Relaxed structures from a DFT study of an adlayer of CN on Si/Ti-terminated Ti5Si3(0001)

They can include metastable forms and reference structures, such as a clean host or a free molecule. Learned potentials proposed many of the starting structures, and made any amorphous part.

A slab (C8N8Si36Ti54, net moment 1 μB), relaxed in rev-vdW-DF2 with the first 48 atoms held:
106
Lattice="12.894 0 0 -6.447 11.1665 0 0 0 25" pbc="T T F"
Si 6.447 0.807 6
Si 2.525 1.458 6
Si 10.369 1.458 6
Ti 0 1.858 6
Ti 4.838 2.793 6
Ti 8.056 2.793 6
Si 0 4.529 6
Si 3.922 5.18 6
Si 8.972 5.18 6
Ti 6.447 5.58 6
Ti -1.609 6.515 6
Ti 1.609 6.515 6
Si 6.447 8.251 6
Si -2.525 8.902 6
Si 2.525 8.902 6
Ti 0 9.303 6
Ti -4.838 10.237 6
Ti 4.838 10.237 6
Ti 4.298 0 7.276
Ti 8.596 0 7.276
Ti -2.149 3.722 7.276
Ti 2.149 3.722 7.276
Ti -4.298 7.444 7.276
Ti 4.298 7.444 7.276
Ti 1.609 0.929 8.552
Ti 11.285 0.929 8.552
Ti 6.447 1.864 8.552
Si 3.922 2.264 8.552
Si 8.972 2.264 8.552
Si 0 2.915 8.552
Ti 4.838 4.651 8.552
Ti 8.056 4.651 8.552
Ti 0 5.586 8.552
Si -2.525 5.987 8.552
Si 2.525 5.987 8.552
Si 6.447 6.637 8.552
Ti -1.609 8.373 8.552
Ti 1.609 8.373 8.552
Ti 6.447 9.308 8.552
Si -3.922 9.709 8.552
Si 3.922 9.709 8.552
Si 0 10.36 8.552
Ti 4.298 0 9.829
Ti 8.596 0 9.829
Ti -2.149 3.722 9.829
Ti 2.149 3.722 9.829
Ti -4.298 7.444 9.829
Ti 4.298 7.444 9.829
Ti -1.568 6.536 11.024
Ti 1.567 6.552 10.993
Si 6.461 8.284 10.974
Ti 4.873 10.287 10.957
Si 6.423 0.752 11.098
Si 2.598 1.502 11.094
Ti 0.01 1.827 11.095
Ti 7.988 2.844 11.129
Ti 4.901 2.854 11.148
Si 0.001 4.526 11.091
Si 3.868 5.238 11.111
Ti 0.03 9.263 11.112
Ti -4.797 10.267 11.062
Si 9.043 5.228 11.163
Ti 6.447 5.519 11.193
Si -2.547 8.882 11.171
Si 2.589 8.943 11.198
Si 10.305 1.491 11.278
Ti 2.099 3.731 12.43
Ti -2.032 3.728 12.531
N 6.419 3.795 12.521
Ti 8.369 7.442 12.484
Ti 4.514 7.505 12.454
Ti -2.215 11.133 12.495
Ti 1.994 11.156 12.58
Si 2.671 6.12 13.202
Ti 6.413 9.578 13.318
Ti 1.518 0.987 13.431
Si 3.988 9.973 13.371
Si 3.755 2.19 13.539
Si 9.124 2.254 13.533
Ti 0.133 5.801 13.546
Si -2.451 5.899 13.467
Ti 6.442 1.87 13.577
Ti 8.046 4.7 13.588
Si -0.252 10.113 13.562
Ti 4.632 4.652 13.652
Si -3.99 9.772 13.744
Si 0.066 3.107 13.84
Ti -2.005 8.252 13.77
Ti 11.476 1.023 13.934
Ti 1.894 8.48 13.867
C 6.391 3.786 14.076
Si 6.301 6.863 14.177
N 1.331 4.335 14.412
C 2.671 4.537 14.371
N 3.769 8.375 14.399
C 5.123 8.4 14.41
N 8.058 6.643 14.484
C -3.628 7.28 14.468
C 7.336 0.326 14.557
N 1.374 10.303 14.601
N 0.11 0.071 14.7
C -0.331 7.69 14.812
C -5.252 10.554 14.826
N 0.765 7.242 15.146
C 10.43 1.077 15.761
N 9.806 1.058 16.755

A slab (C10N10Si36Ti54, net moment 0.9 μB), relaxed in rev-vdW-DF2 with the first 48 atoms held:
110
Lattice="12.894 0 0 -6.447 11.1665 0 0 0 25" pbc="T T F"
Si 6.447 0.807 6
Si 2.525 1.458 6
Si 10.369 1.458 6
Ti 0 1.858 6
Ti 4.838 2.793 6
Ti 8.056 2.793 6
Si 0 4.529 6
Si 3.922 5.18 6
Si 8.972 5.18 6
Ti 6.447 5.58 6
Ti -1.609 6.515 6
Ti 1.609 6.515 6
Si 6.447 8.251 6
Si -2.525 8.902 6
Si 2.525 8.902 6
Ti 0 9.303 6
Ti -4.838 10.237 6
Ti 4.838 10.237 6
Ti 4.298 0 7.276
Ti 8.596 0 7.276
Ti -2.149 3.722 7.276
Ti 2.149 3.722 7.276
Ti -4.298 7.444 7.276
Ti 4.298 7.444 7.276
Ti 1.609 0.929 8.552
Ti 11.285 0.929 8.552
Ti 6.447 1.864 8.552
Si 3.922 2.264 8.552
Si 8.972 2.264 8.552
Si 0 2.915 8.552
Ti 4.838 4.651 8.552
Ti 8.056 4.651 8.552
Ti 0 5.586 8.552
Si -2.525 5.987 8.552
Si 2.525 5.987 8.552
Si 6.447 6.637 8.552
Ti -1.609 8.373 8.552
Ti 1.609 8.373 8.552
Ti 6.447 9.308 8.552
Si -3.922 9.709 8.552
Si 3.922 9.709 8.552
Si 0 10.36 8.552
Ti 4.298 0 9.829
Ti 8.596 0 9.829
Ti -2.149 3.722 9.829
Ti 2.149 3.722 9.829
Ti -4.298 7.444 9.829
Ti 4.298 7.444 9.829
Ti 8.016 2.833 11.042
Ti 1.595 6.557 11.039
Si 6.45 8.253 10.957
Ti -4.855 10.281 10.994
Ti 4.908 10.296 10.962
Si 6.421 0.732 11.128
Si 2.527 1.498 11.133
Si 10.356 1.464 11.099
Ti -0.015 1.866 11.142
Si 9.047 5.218 11.083
Ti 6.458 5.508 11.104
Ti -1.606 6.539 11.081
Ti 0.039 9.258 11.123
Ti 4.885 2.842 11.162
Si -0.01 4.542 11.152
Si 3.845 5.229 11.196
Si -2.566 8.896 11.159
Si 2.616 8.954 11.215
N 6.619 3.69 12.232
Ti 8.405 7.439 12.446
Ti 8.611 0.09 12.485
Ti 10.673 3.629 12.481
Ti 4.552 7.496 12.544
Ti -2.297 11.119 12.461
Ti 2.081 3.737 12.553
Ti 6.406 9.651 13.177
C 6.163 4.431 13.33
Si 2.677 6.198 13.37
Si 3.935 9.739 13.392
Si -0.11 10.552 13.4
Ti 1.373 0.908 13.534
Ti 8.285 4.534 13.517
Ti 0.093 5.809 13.601
Si -2.4 6.213 13.586
Si 3.732 2.101 13.711
Ti 6.345 2.143 13.729
Ti -1.801 8.6 13.749
Ti 1.616 8.651 13.716
Ti 11.34 0.907 13.939
Si -0.118 3.073 13.936
Si 6.39 6.401 13.859
Si 8.924 2.111 14.127
C 3.176 0.35 14.306
N 8.12 6.46 14.35
Si -4.315 9.265 14.32
C 7.606 0.611 14.359
C -1.418 4.527 14.375
N 10.125 4.603 14.356
N -2.786 10.243 14.431
N 1.117 4.247 14.533
C 2.385 4.585 14.534
Ti 4.407 4.575 14.461
C -3.764 7.446 14.503
N 1.438 10.466 14.497
N 6.342 11.065 14.732
C -0.291 7.804 14.854
C -5.53 10.38 15.072
N 0.783 7.312 15.182
C 5.712 2.989 15.633
C 9.925 1.722 15.656
N 10.891 1.271 16.181
N 5.251 3.894 16.265

A slab (C10N10Si36Ti54, net moment 0.9 μB), relaxed in rev-vdW-DF2 with the first 48 atoms held:
110
Lattice="12.894 0 0 -6.447 11.1665 0 0 0 25" pbc="T T F"
Si 6.447 0.807 6
Si 2.525 1.458 6
Si 10.369 1.458 6
Ti 0 1.858 6
Ti 4.838 2.793 6
Ti 8.056 2.793 6
Si 0 4.529 6
Si 3.922 5.18 6
Si 8.972 5.18 6
Ti 6.447 5.58 6
Ti -1.609 6.515 6
Ti 1.609 6.515 6
Si 6.447 8.251 6
Si -2.525 8.902 6
Si 2.525 8.902 6
Ti 0 9.303 6
Ti -4.838 10.237 6
Ti 4.838 10.237 6
Ti 4.298 0 7.276
Ti 8.596 0 7.276
Ti -2.149 3.722 7.276
Ti 2.149 3.722 7.276
Ti -4.298 7.444 7.276
Ti 4.298 7.444 7.276
Ti 1.609 0.929 8.552
Ti 11.285 0.929 8.552
Ti 6.447 1.864 8.552
Si 3.922 2.264 8.552
Si 8.972 2.264 8.552
Si 0 2.915 8.552
Ti 4.838 4.651 8.552
Ti 8.056 4.651 8.552
Ti 0 5.586 8.552
Si -2.525 5.987 8.552
Si 2.525 5.987 8.552
Si 6.447 6.637 8.552
Ti -1.609 8.373 8.552
Ti 1.609 8.373 8.552
Ti 6.447 9.308 8.552
Si -3.922 9.709 8.552
Si 3.922 9.709 8.552
Si 0 10.36 8.552
Ti 4.298 0 9.829
Ti 8.596 0 9.829
Ti -2.149 3.722 9.829
Ti 2.149 3.722 9.829
Ti -4.298 7.444 9.829
Ti 4.298 7.444 9.829
Ti 1.608 6.554 11.039
Si 6.447 8.259 10.952
Ti -4.855 10.286 10.988
Ti 4.891 10.306 10.961
Si 6.415 0.723 11.123
Si 2.524 1.502 11.136
Si 10.346 1.48 11.142
Ti -0.02 1.854 11.118
Ti 8.022 2.825 11.079
Si 0.003 4.548 11.138
Si 9.043 5.224 11.082
Ti 6.46 5.506 11.11
Ti -1.607 6.539 11.088
Ti 0.04 9.247 11.122
Ti 4.892 2.831 11.163
Si 3.853 5.221 11.2
Si -2.571 8.899 11.171
Si 2.62 8.937 11.201
N 6.597 3.7 12.246
Ti 8.582 0.018 12.455
Ti 10.74 3.718 12.476
Ti 4.567 7.484 12.544
Ti 8.391 7.451 12.456
Ti -2.307 11.123 12.47
Ti 2.068 3.734 12.563
Ti 6.406 9.663 13.163
C 6.186 4.429 13.374
Si 2.698 6.178 13.367
Si 3.934 9.724 13.397
Si -0.124 10.523 13.413
Ti 1.36 0.922 13.541
Ti 8.306 4.54 13.525
Ti 0.099 5.808 13.592
Si -2.392 6.233 13.598
Si 3.742 2.112 13.72
Ti 1.624 8.626 13.705
Ti 11.332 0.93 13.775
Ti 6.397 2.147 13.751
Ti -1.825 8.61 13.778
Si 9.023 2.081 13.875
Si 6.391 6.39 13.879
Si -0.136 3.092 14.061
C 3.164 0.367 14.312
C 7.619 0.596 14.356
C -1.417 4.562 14.409
N 10.129 4.626 14.374
N 8.123 6.471 14.361
Si -4.348 9.289 14.354
N -2.817 10.255 14.45
N 1.127 4.266 14.547
C 2.406 4.58 14.544
Ti 4.423 4.559 14.526
C -3.779 7.467 14.516
N 1.448 10.466 14.484
N 6.278 11.088 14.716
C -0.298 7.813 14.867
C -5.581 10.414 15.06
N 0.776 7.313 15.177
C 10.305 1.522 15.565
C 5.769 2.982 15.659
N 5.298 3.877 16.297
N 9.788 1.839 16.578

A slab (C10N10Si36Ti54, net moment 1 μB), relaxed in rev-vdW-DF2 with the first 48 atoms held:
110
Lattice="12.894 0 0 -6.447 11.1665 0 0 0 25" pbc="T T F"
Si 6.447 0.807 6
Si 2.525 1.458 6
Si 10.369 1.458 6
Ti 0 1.858 6
Ti 4.838 2.793 6
Ti 8.056 2.793 6
Si 0 4.529 6
Si 3.922 5.18 6
Si 8.972 5.18 6
Ti 6.447 5.58 6
Ti -1.609 6.515 6
Ti 1.609 6.515 6
Si 6.447 8.251 6
Si -2.525 8.902 6
Si 2.525 8.902 6
Ti 0 9.303 6
Ti -4.838 10.237 6
Ti 4.838 10.237 6
Ti 4.298 0 7.276
Ti 8.596 0 7.276
Ti -2.149 3.722 7.276
Ti 2.149 3.722 7.276
Ti -4.298 7.444 7.276
Ti 4.298 7.444 7.276
Ti 1.609 0.929 8.552
Ti 11.285 0.929 8.552
Ti 6.447 1.864 8.552
Si 3.922 2.264 8.552
Si 8.972 2.264 8.552
Si 0 2.915 8.552
Ti 4.838 4.651 8.552
Ti 8.056 4.651 8.552
Ti 0 5.586 8.552
Si -2.525 5.987 8.552
Si 2.525 5.987 8.552
Si 6.447 6.637 8.552
Ti -1.609 8.373 8.552
Ti 1.609 8.373 8.552
Ti 6.447 9.308 8.552
Si -3.922 9.709 8.552
Si 3.922 9.709 8.552
Si 0 10.36 8.552
Ti 4.298 0 9.829
Ti 8.596 0 9.829
Ti -2.149 3.722 9.829
Ti 2.149 3.722 9.829
Ti -4.298 7.444 9.829
Ti 4.298 7.444 9.829
Si -2.627 8.965 10.944
Ti 0.008 9.227 10.907
Si 6.425 0.738 11.013
Ti 4.912 2.85 11.037
Ti 8.02 2.831 11.031
Ti 1.613 6.526 11.033
Ti -4.887 10.297 10.96
Ti 4.845 10.252 11.036
Ti -0.018 1.843 11.115
Si -0.011 4.554 11.123
Si 9.04 5.21 11.061
Ti 6.448 5.518 11.072
Ti -1.651 6.537 11.112
Si 6.458 8.237 11.07
Si 2.58 1.488 11.163
Si 3.835 5.219 11.186
Si 2.555 8.926 11.2
Si 10.296 1.448 11.265
N 6.524 3.728 12.152
Ti -2.063 3.736 12.514
Ti 1.969 3.69 12.543
Ti 4.45 7.48 12.518
Ti 8.592 7.37 12.568
Ti 1.823 11.126 12.571
Ti -1.834 11.071 12.722
Si -1.301 8.446 12.869
Si -4.019 9.693 13.18
C 6.189 4.448 13.329
Si 9.004 2.15 13.437
Si 2.667 6.103 13.391
Si 3.843 2.27 13.497
Ti 8.296 4.536 13.494
Ti 6.298 9.639 13.482
Si 3.774 9.67 13.451
Ti 1.644 0.814 13.573
Ti 6.43 2.259 13.649
Ti 1.454 8.493 13.63
Ti 0.116 5.774 13.696
Si 6.268 6.339 13.732
Si -2.304 6.286 13.797
Ti 11.09 0.806 13.963
C 6.689 0.248 14.157
Si -0.175 2.958 14.214
N 0.655 10.254 14.196
N 10.129 4.615 14.41
N 3.48 0.821 14.479
N 1.101 4.139 14.502
C -1.418 4.41 14.462
C 2.385 4.501 14.542
N 7.899 6.342 14.457
N -0.006 0.029 14.633
Ti 4.411 4.522 14.557
C -4.039 7.207 14.739
C -3.02 10.678 14.676
C -0.989 7.495 14.837
C 0.079 1.315 14.896
N 0.311 7.416 14.866
Ti -2.704 8.646 14.974
C 5.91 3.053 15.597
N 10.114 0.756 15.711
N 5.396 3.901 16.267
C 9.571 0.726 16.766

A slab (C12N12Si36Ti54, net moment 1 μB), relaxed in rev-vdW-DF2 with the first 48 atoms held:
114
Lattice="12.894 0 0 -6.447 11.1665 0 0 0 25" pbc="T T F"
Si 6.447 0.807 6
Si 2.525 1.458 6
Si 10.369 1.458 6
Ti 0 1.858 6
Ti 4.838 2.793 6
Ti 8.056 2.793 6
Si 0 4.529 6
Si 3.922 5.18 6
Si 8.972 5.18 6
Ti 6.447 5.58 6
Ti -1.609 6.515 6
Ti 1.609 6.515 6
Si 6.447 8.251 6
Si -2.525 8.902 6
Si 2.525 8.902 6
Ti 0 9.303 6
Ti -4.838 10.237 6
Ti 4.838 10.237 6
Ti 4.298 0 7.276
Ti 8.596 0 7.276
Ti -2.149 3.722 7.276
Ti 2.149 3.722 7.276
Ti -4.298 7.444 7.276
Ti 4.298 7.444 7.276
Ti 1.609 0.929 8.552
Ti 11.285 0.929 8.552
Ti 6.447 1.864 8.552
Si 3.922 2.264 8.552
Si 8.972 2.264 8.552
Si 0 2.915 8.552
Ti 4.838 4.651 8.552
Ti 8.056 4.651 8.552
Ti 0 5.586 8.552
Si -2.525 5.987 8.552
Si 2.525 5.987 8.552
Si 6.447 6.637 8.552
Ti -1.609 8.373 8.552
Ti 1.609 8.373 8.552
Ti 6.447 9.308 8.552
Si -3.922 9.709 8.552
Si 3.922 9.709 8.552
Si 0 10.36 8.552
Ti 4.298 0 9.829
Ti 8.596 0 9.829
Ti -2.149 3.722 9.829
Ti 2.149 3.722 9.829
Ti -4.298 7.444 9.829
Ti 4.298 7.444 9.829
Ti 0.012 1.786 11.001
Ti -1.552 6.554 10.969
Ti 1.605 6.576 10.995
Si 6.462 8.301 10.963
Ti -4.782 10.276 11.042
Ti 4.86 10.285 10.964
Si 6.445 0.71 11.085
Si 2.58 1.517 11.091
Ti 4.935 2.84 11.137
Si 0.01 4.554 11.065
Si 3.856 5.198 11.124
Si -2.551 8.902 11.131
Ti 0.024 9.233 11.092
Si 10.361 1.476 11.169
Ti 8.011 2.82 11.221
Si 9.047 5.229 11.156
Ti 6.448 5.406 11.224
Si 2.611 8.948 11.218
N 6.463 3.553 12.415
Ti -2.147 11.165 12.414
Ti -1.934 3.729 12.534
Ti 1.927 3.723 12.519
Ti 8.462 0.017 12.556
Ti 4.732 7.425 12.591
Ti 8.125 7.377 12.647
Si 2.761 6.098 13.198
Si -2.628 6.175 13.243
C 6.383 6.023 13.282
Ti 6.42 9.701 13.278
Ti 1.407 1.062 13.371
Si 3.666 2.156 13.395
Si 3.98 9.984 13.376
Ti 0.083 5.944 13.504
Ti 6.37 1.9 13.649
Si 9.231 2.17 13.556
Ti 8.112 4.647 13.614
Si -3.934 9.863 13.642
Si -0.219 10.166 13.566
Ti 4.758 4.527 13.657
Ti -1.948 8.407 13.7
Ti 1.959 8.487 13.93
Ti 11.524 1.03 13.987
N 10.155 4.735 14.295
C 2.649 4.602 14.373
C -1.362 4.662 14.393
N 3.831 8.393 14.415
C 5.201 8.463 14.427
N 7.312 0.309 14.48
N 1.318 4.394 14.531
Si -0.081 3.311 14.589
C -3.644 7.838 14.586
C 1.462 10.34 14.611
N 0.176 0.081 14.702
Si 6.412 7.062 14.808
C -0.339 7.775 14.801
C -5.17 10.59 14.782
N 8.101 7.38 14.935
C 8.253 2.83 15.023
C 4.97 3.012 15.143
N 0.743 7.324 15.169
N 7.69 3.719 15.593
N 5.245 2.07 15.818
N 11.13 1.558 16.102
C -0.884 2.36 16.051
C 5.749 6.217 16.31
N 5.15 5.709 17.171

A slab (C12N12Si36Ti54, net moment 0.9 μB), relaxed in rev-vdW-DF2 with the first 48 atoms held:
114
Lattice="12.894 0 0 -6.447 11.1665 0 0 0 25" pbc="T T F"
Si 6.447 0.807 6
Si 2.525 1.458 6
Si 10.369 1.458 6
Ti 0 1.858 6
Ti 4.838 2.793 6
Ti 8.056 2.793 6
Si 0 4.529 6
Si 3.922 5.18 6
Si 8.972 5.18 6
Ti 6.447 5.58 6
Ti -1.609 6.515 6
Ti 1.609 6.515 6
Si 6.447 8.251 6
Si -2.525 8.902 6
Si 2.525 8.902 6
Ti 0 9.303 6
Ti -4.838 10.237 6
Ti 4.838 10.237 6
Ti 4.298 0 7.276
Ti 8.596 0 7.276
Ti -2.149 3.722 7.276
Ti 2.149 3.722 7.276
Ti -4.298 7.444 7.276
Ti 4.298 7.444 7.276
Ti 1.609 0.929 8.552
Ti 11.285 0.929 8.552
Ti 6.447 1.864 8.552
Si 3.922 2.264 8.552
Si 8.972 2.264 8.552
Si 0 2.915 8.552
Ti 4.838 4.651 8.552
Ti 8.056 4.651 8.552
Ti 0 5.586 8.552
Si -2.525 5.987 8.552
Si 2.525 5.987 8.552
Si 6.447 6.637 8.552
Ti -1.609 8.373 8.552
Ti 1.609 8.373 8.552
Ti 6.447 9.308 8.552
Si -3.922 9.709 8.552
Si 3.922 9.709 8.552
Si 0 10.36 8.552
Ti 4.298 0 9.829
Ti 8.596 0 9.829
Ti -2.149 3.722 9.829
Ti 2.149 3.722 9.829
Ti -4.298 7.444 9.829
Ti 4.298 7.444 9.829
Ti 4.863 10.278 10.944
Si 2.51 1.497 10.995
Ti -0.032 1.791 11.027
Si -0.036 4.574 11.045
Ti -1.552 6.581 10.976
Si 6.466 8.293 10.961
Ti -4.792 10.271 11.036
Si 6.429 0.694 11.124
Si 9.079 5.23 11.093
Ti 6.492 5.45 11.121
Ti 1.675 6.496 11.112
Ti 0.053 9.209 11.058
Si 10.334 1.472 11.192
Ti 8.006 2.818 11.199
Si 3.907 5.165 11.166
Si -2.548 8.932 11.168
Si 2.619 8.908 11.216
Ti 4.911 2.803 11.255
N 6.511 3.598 12.314
Ti 1.78 3.64 12.446
Ti 4.171 0.153 12.459
Ti -2.03 3.72 12.5
Ti 2.047 11.131 12.531
Ti 4.711 7.383 12.582
Ti 8.221 7.441 12.635
C 6.602 6.141 13.158
Ti 6.434 9.699 13.244
Si 2.902 5.836 13.33
Si -2.53 6.181 13.297
Ti 1.473 1.004 13.352
Si 4.019 9.938 13.351
Si -0.231 10.208 13.402
Ti 8.214 4.614 13.523
Ti 0.073 5.836 13.532
Ti 6.394 1.78 13.721
Si 9.149 2.141 13.692
Ti -1.943 8.445 13.717
Si -3.94 9.889 13.699
Ti 5.421 4.607 13.758
Ti 1.992 8.369 13.848
Ti 11.504 1.044 13.856
Si 3.63 2.558 13.884
C 2.64 4.227 14.274
N 10.08 4.706 14.336
N 3.825 8.365 14.402
C 5.195 8.488 14.383
C 7.391 0.21 14.495
Si -0.189 3.242 14.472
N 1.24 4.304 14.457
C -1.461 4.677 14.453
N 1.449 10.214 14.539
N 0.134 0.129 14.67
Si 6.488 7.177 14.708
C -3.602 7.857 14.668
C -0.318 7.761 14.768
C -5.238 10.599 14.798
C 7.888 2.895 14.865
N 6.867 3.626 14.878
N 8.162 7.406 15.049
N 0.754 7.29 15.129
C 4.446 1.806 15.379
C 10.495 1.121 15.707
C 5.658 6.057 15.947
N 5.267 1.251 16.02
N 4.901 5.237 16.307
N 9.925 1.065 16.733

A slab (C12N12Si36Ti54, net moment 0.9 μB), relaxed in rev-vdW-DF2 with the first 48 atoms held:
114
Lattice="12.894 0 0 -6.447 11.1665 0 0 0 25" pbc="T T F"
Si 6.447 0.807 6
Si 2.525 1.458 6
Si 10.369 1.458 6
Ti 0 1.858 6
Ti 4.838 2.793 6
Ti 8.056 2.793 6
Si 0 4.529 6
Si 3.922 5.18 6
Si 8.972 5.18 6
Ti 6.447 5.58 6
Ti -1.609 6.515 6
Ti 1.609 6.515 6
Si 6.447 8.251 6
Si -2.525 8.902 6
Si 2.525 8.902 6
Ti 0 9.303 6
Ti -4.838 10.237 6
Ti 4.838 10.237 6
Ti 4.298 0 7.276
Ti 8.596 0 7.276
Ti -2.149 3.722 7.276
Ti 2.149 3.722 7.276
Ti -4.298 7.444 7.276
Ti 4.298 7.444 7.276
Ti 1.609 0.929 8.552
Ti 11.285 0.929 8.552
Ti 6.447 1.864 8.552
Si 3.922 2.264 8.552
Si 8.972 2.264 8.552
Si 0 2.915 8.552
Ti 4.838 4.651 8.552
Ti 8.056 4.651 8.552
Ti 0 5.586 8.552
Si -2.525 5.987 8.552
Si 2.525 5.987 8.552
Si 6.447 6.637 8.552
Ti -1.609 8.373 8.552
Ti 1.609 8.373 8.552
Ti 6.447 9.308 8.552
Si -3.922 9.709 8.552
Si 3.922 9.709 8.552
Si 0 10.36 8.552
Ti 4.298 0 9.829
Ti 8.596 0 9.829
Ti -2.149 3.722 9.829
Ti 2.149 3.722 9.829
Ti -4.298 7.444 9.829
Ti 4.298 7.444 9.829
Si 2.515 1.494 10.996
Ti -0.019 1.764 10.997
Si -0.037 4.57 11.04
Ti -1.547 6.584 10.963
Si 6.461 8.293 10.96
Ti 0.047 9.206 11.042
Ti -4.79 10.266 11.032
Ti 4.849 10.273 10.967
Si 6.44 0.688 11.123
Si 9.083 5.231 11.102
Ti 6.487 5.435 11.116
Ti 1.672 6.495 11.119
Si 10.348 1.476 11.186
Ti 8.019 2.813 11.203
Si 3.903 5.16 11.17
Si -2.546 8.931 11.163
Si 2.614 8.908 11.219
Ti 4.899 2.79 11.266
N 6.51 3.573 12.319
Ti 4.208 0.119 12.448
Ti 1.716 3.617 12.479
Ti -1.977 3.721 12.526
Ti 2.059 11.158 12.534
Ti 4.711 7.369 12.584
Ti 8.214 7.435 12.619
C 6.598 6.13 13.15
Ti 1.428 0.99 13.306
Si 2.897 5.814 13.336
Si -2.537 6.188 13.268
Ti 6.428 9.694 13.252
Si 3.992 9.937 13.386
Si -0.214 10.17 13.428
Ti 8.218 4.62 13.536
Ti 0.063 5.879 13.507
Si 9.177 2.182 13.643
Ti 6.421 1.782 13.692
Ti -1.934 8.435 13.715
Si -3.927 9.88 13.672
Ti 5.439 4.587 13.768
Ti 11.517 1.05 13.936
Si 3.608 2.582 13.852
Ti 1.987 8.346 13.871
C 2.608 4.22 14.288
N 10.068 4.742 14.329
N 7.356 0.177 14.438
C -1.458 4.708 14.413
N 3.834 8.332 14.404
C 5.2 8.476 14.389
N 1.207 4.283 14.493
C 1.498 10.213 14.544
Si -0.232 3.296 14.597
C -3.6 7.851 14.644
N 0.169 0.115 14.674
Si 6.491 7.16 14.702
C 7.905 2.868 14.837
C -0.325 7.749 14.797
C -5.203 10.585 14.789
N 6.88 3.609 14.871
N 8.162 7.402 15.027
N 0.745 7.274 15.156
C 4.41 1.758 15.316
N 5.235 1.209 15.956
C -1.02 2.322 16.039
C 5.671 6.041 15.951
N 11.024 1.489 16.091
N 4.915 5.229 16.331

A slab (C12N12Si36Ti54, net moment 1 μB), relaxed in rev-vdW-DF2 with the first 48 atoms held:
114
Lattice="12.894 0 0 -6.447 11.1665 0 0 0 25" pbc="T T F"
Si 6.447 0.807 6
Si 2.525 1.458 6
Si 10.369 1.458 6
Ti 0 1.858 6
Ti 4.838 2.793 6
Ti 8.056 2.793 6
Si 0 4.529 6
Si 3.922 5.18 6
Si 8.972 5.18 6
Ti 6.447 5.58 6
Ti -1.609 6.515 6
Ti 1.609 6.515 6
Si 6.447 8.251 6
Si -2.525 8.902 6
Si 2.525 8.902 6
Ti 0 9.303 6
Ti -4.838 10.237 6
Ti 4.838 10.237 6
Ti 4.298 0 7.276
Ti 8.596 0 7.276
Ti -2.149 3.722 7.276
Ti 2.149 3.722 7.276
Ti -4.298 7.444 7.276
Ti 4.298 7.444 7.276
Ti 1.609 0.929 8.552
Ti 11.285 0.929 8.552
Ti 6.447 1.864 8.552
Si 3.922 2.264 8.552
Si 8.972 2.264 8.552
Si 0 2.915 8.552
Ti 4.838 4.651 8.552
Ti 8.056 4.651 8.552
Ti 0 5.586 8.552
Si -2.525 5.987 8.552
Si 2.525 5.987 8.552
Si 6.447 6.637 8.552
Ti -1.609 8.373 8.552
Ti 1.609 8.373 8.552
Ti 6.447 9.308 8.552
Si -3.922 9.709 8.552
Si 3.922 9.709 8.552
Si 0 10.36 8.552
Ti 4.298 0 9.829
Ti 8.596 0 9.829
Ti -2.149 3.722 9.829
Ti 2.149 3.722 9.829
Ti -4.298 7.444 9.829
Ti 4.298 7.444 9.829
Ti -0.029 1.82 10.938
Ti -1.557 6.551 10.993
Ti 1.57 6.585 10.972
Si 6.458 8.262 11.022
Ti 4.905 10.275 11.005
Si 6.455 0.803 11.131
Si 2.53 1.497 11.063
Ti 8.028 2.852 11.117
Si 0.021 4.554 11.051
Si 3.827 5.181 11.136
Si 9.069 5.2 11.14
Ti 6.445 5.489 11.101
Si -2.568 8.892 11.144
Ti 0.02 9.278 11.102
Ti -4.813 10.244 11.085
Si 10.321 1.464 11.222
Si 2.612 8.945 11.209
Ti 4.89 2.853 11.306
Ti -2.165 11.139 12.373
Ti -1.861 3.68 12.511
Ti 4.627 7.337 12.51
Ti 8.214 7.295 12.539
Ti 1.905 3.689 12.555
Ti 2.01 11.126 12.562
N 6.412 4.092 12.848
Si 2.641 6.118 13.184
Ti 1.178 1.023 13.274
C 6.432 5.519 13.299
Si -2.59 6.126 13.275
Si 9.228 2.144 13.384
Si 3.954 9.854 13.354
Ti 0.053 5.914 13.535
Ti 6.451 9.402 13.548
Si 3.569 2.013 13.558
Si -0.259 10.127 13.578
Ti 4.441 4.505 13.746
Ti 8.398 4.494 13.736
Si -3.927 10.014 13.68
Ti 6.593 2.064 13.825
Ti -2.064 8.415 13.761
Ti 1.868 8.47 13.911
Ti 11.361 0.867 14.135
N -2.637 4.627 14.33
C -1.296 4.531 14.401
C 2.545 4.621 14.436
N 3.759 8.244 14.361
N 7.252 0.311 14.489
N 7.693 7.766 14.523
C -3.883 8.012 14.453
C 5.1 8.042 14.474
Si -0.024 3.179 14.565
N 1.237 4.423 14.572
C 1.405 10.332 14.611
N -6.371 11.139 14.726
Si 6.323 6.717 14.823
C -0.424 7.769 14.823
C -5.161 10.714 14.853
C 4.486 2.556 15.074
N 0.665 7.317 15.174
C 7.527 3.176 15.372
N 5.097 3.419 15.641
N 7.963 4.189 15.821
C -0.851 2.307 16.074
N 11.127 1.55 16.157
C 6.163 6.18 16.576
N 5.918 6.056 17.708
